Relaxed crystal structures

La2Os (Pnma), relaxed in r2SCAN:
{"group": "Pnma", "cell": {"a": 7.365, "b": 5.234, "c": 8.617}, "sites": [["La", "4c", 0.0236, 0.25, 0.1558], ["La", "4c", 0.1253, 0.25, 0.6039], ["Os", "4c", 0.2475, 0.25, 0.9248]]}

La2Os (Pnma), relaxed in revTPSS:
{"group": "Pnma", "cell": {"a": 7.336, "b": 5.039, "c": 8.625}, "sites": [["La", "4c", 0.0158, 0.25, 0.1619], ["La", "4c", 0.1328, 0.25, 0.5975], ["Os", "4c", 0.2489, 0.25, 0.9217]]}

La12Co5In (Immm), relaxed in r2SCAN:
{"group": "Immm", "cell": {"a": 9.806, "b": 10.118, "c": 10.38}, "sites": [["La", "8l", 0, 0.1887, 0.2143], ["La", "8m", 0.3183, 0, 0.3281], ["La", "8n", 0.2907, 0.1767, 0], ["Co", "2a", 0, 0, 0], ["Co", "4g", 0, 0.3323, 0], ["Co", "4j", 0.5, 0, 0.1125], ["In", "2c", 0.5, 0.5, 0]]}

La12Co5In (Immm), no spin, relaxed in r2SCAN:
{"group": "Immm", "cell": {"a": 9.786, "b": 10.074, "c": 10.287}, "sites": [["La", "8l", 0, 0.1855, 0.191], ["La", "8m", 0.3161, 0, 0.3293], ["La", "8n", 0.3139, 0.1755, 0], ["Co", "2a", 0, 0, 0], ["Co", "4g", 0, 0.3521, 0], ["Co", "4j", 0.5, 0, 0.1335], ["In", "2c", 0.5, 0.5, 0]]}

La12Ni5In (Immm), no spin, relaxed in r2SCAN:
{"group": "Immm", "cell": {"a": 9.803, "b": 10.108, "c": 10.547}, "sites": [["La", "8l", 0, 0.1858, 0.1964], ["La", "8m", 0.3122, 0, 0.3272], ["La", "8n", 0.3093, 0.1778, 0], ["Ni", "2a", 0, 0, 0], ["Ni", "4g", 0, 0.3671, 0], ["Ni", "4j", 0.5, 0, 0.1275], ["In", "2c", 0.5, 0.5, 0]]}

LaRhHg (Cmcm), relaxed in r2SCAN:
{"group": "Cmcm", "cell": {"a": 3.958, "b": 17.793, "c": 4.012}, "sites": [["La", "4c", 0, 0.0964, 0.25], ["Rh", "4c", 0, 0.4457, 0.25], ["Hg", "4c", 0, 0.29, 0.25]]}

LaRhHg (P-62m), relaxed in r2SCAN:
{"group": "P-62m", "cell": {"a": 7.671, "c": 4.046}, "sites": [["La", "3g", 0.5984, 0, 0.5], ["Hg", "3f", 0.2548, 0, 0], ["Rh", "1b", 0, 0, 0.5], ["Rh", "2c", "1/3", "2/3", 0]]}

LaRhIn (P-62m), no spin, relaxed in r2SCAN:
{"group": "P-62m", "cell": {"a": 7.637, "c": 4.141}, "sites": [["La", "3g", 0.5859, 0, 0.5], ["In", "3f", 0.2441, 0, 0], ["Rh", "1b", 0, 0, 0.5], ["Rh", "2c", "1/3", "2/3", 0]]}

La2TcN3 (Immm), relaxed in r2SCAN:
{"group": "Immm", "cell": {"a": 3.648, "b": 3.901, "c": 13.135}, "sites": [["La", "4i", 0, 0, 0.3514], ["Tc", "2a", 0, 0, 0], ["N", "2d", 0.5, 0, 0.5], ["N", "4i", 0, 0, 0.159]]}

La2TcN3 (Immm), no spin, relaxed in r2SCAN:
{"group": "Immm", "cell": {"a": 3.625, "b": 3.92, "c": 13.074}, "sites": [["La", "4i", 0, 0, 0.3527], ["Tc", "2a", 0, 0, 0], ["N", "2d", 0.5, 0, 0.5], ["N", "4i", 0, 0, 0.1572]]}
